Relaxed point defects in Cu2SiZnTe2Se2 (C2)

Each is one defect in a periodic cell, named by the atoms that it adds and removes. Nearby atoms may have rearranged, and its site needn't be the most stable one. Unless it was free, the lattice is the bulk crystal's, which may come from another functional.

One Cu vacancy (Cu23Se24Si12Te24Zn12, charge -1), relaxed in r2SCAN+rVV10:
95
Lattice="-12.2768 5.6592 -0.0122 -0.0079 11.3185 -8.1092 -0.0079 -11.3185 -8.1092" pbc="T T T"
Zn -2.059 2.988 -14.265
Se -8.168 4.408 -14.289
Zn -10.281 3.121 -14.188
Cu -6.152 3.105 -14.199
Se -4.119 4.376 -14.106
Se -0.039 -1.191 -14.041
Te -2.049 -4.142 -12.229
Cu -12.283 -0.004 -12.155
Si -8.203 0.044 -12.157
Cu -4.088 0.006 -12.164
Te -6.146 1.508 -12.225
Cu -8.206 5.667 -12.165
Si -4.094 5.7 -12.178
Te -10.252 7.178 -12.226
Te -10.243 1.521 -12.126
Te -2.045 1.522 -12.102
Si -12.287 5.677 -12.125
Te -6.145 7.169 -12.112
Se -8.178 -1.287 -10.234
Se -12.252 4.396 -10.175
Se -4.075 4.408 -10.226
Zn -10.236 8.738 -10.16
Zn -2.008 8.773 -10.172
Se -8.163 10.074 -10.234
Zn -10.243 -2.668 -10.073
Cu -6.145 -2.56 -10.14
Zn -2.046 -2.604 -10.133
Cu -10.231 3.092 -10.137
Zn -6.146 3.055 -10.144
Cu -2.044 3.123 -10.145
Se -8.219 4.399 -10.052
Cu -6.142 8.773 -10.146
Se -0.032 -6.939 -10.043
Se -4.123 -1.263 -10.048
Se -0.032 4.424 -10.039
Se -4.123 10.065 -10.048
Te -1.927 -9.944 -8.161
Te -6.146 -4.153 -8.172
Te -10.232 1.487 -8.176
Te -2.052 1.535 -8.169
Te -6.146 7.182 -8.171
Te -10.236 12.877 -8.174
Cu -4.111 -5.677 -8.114
Si -8.234 -5.579 -8.111
Si -0.01 -5.638 -8.107
Te -10.362 -4.284 -8.066
Te -2.061 -4.165 -8.058
Cu -8.186 -0.028 -8.116
Si -4.091 0.046 -8.111
Te -6.148 1.505 -8.057
Cu -12.277 5.696 -8.12
Si -8.193 5.709 -8.114
Cu -4.081 5.687 -8.113
Te -10.229 7.201 -8.062
Te -2.049 7.222 -8.062
Cu -8.206 11.345 -8.112
Si -12.283 11.405 -8.119
Si -4.057 11.399 -8.115
Te -6.136 12.835 -8.06
Cu -10.242 -2.619 -6.167
Se -12.259 -1.284 -6.188
Se -4.071 -1.263 -6.174
Se -8.163 4.396 -6.179
Se -12.256 10.077 -6.19
Se -4.071 10.066 -6.178
Zn -6.146 -2.609 -6.094
Cu -2.051 -2.562 -6.096
Se -0.032 -1.26 -6.054
Zn -10.24 3.053 -6.106
Cu -6.132 3.108 -6.091
Zn -2.052 3.069 -6.073
Zn -6.136 8.729 -6.08
Cu -10.231 8.78 -6.08
Cu -2.018 8.804 -6.067
Se -8.232 -1.292 -6.004
Se -4.12 4.416 -6
Se -8.212 10.071 -5.998
Te -2.042 -4.146 -4.115
Cu -12.276 -0.005 -4.086
Si -8.196 0.044 -4.078
Cu -4.084 0.008 -4.056
Te -6.141 1.51 -4.123
Si -12.276 5.678 -4.114
Cu -8.201 5.661 -4.055
Te -10.24 7.18 -4.126
Te -10.238 1.522 -4.006
Te -2.036 1.517 -4.001
Si -4.084 5.701 -4.043
Te -6.141 7.166 -4.002
Se -12.25 4.47 -2.186
Cu -10.26 3.149 -2.054
Se -4.05 4.366 -2.12
Cu -2.035 3.04 -1.951
Zn -6.146 3.06 -2.03
Se -8.209 4.405 -1.936
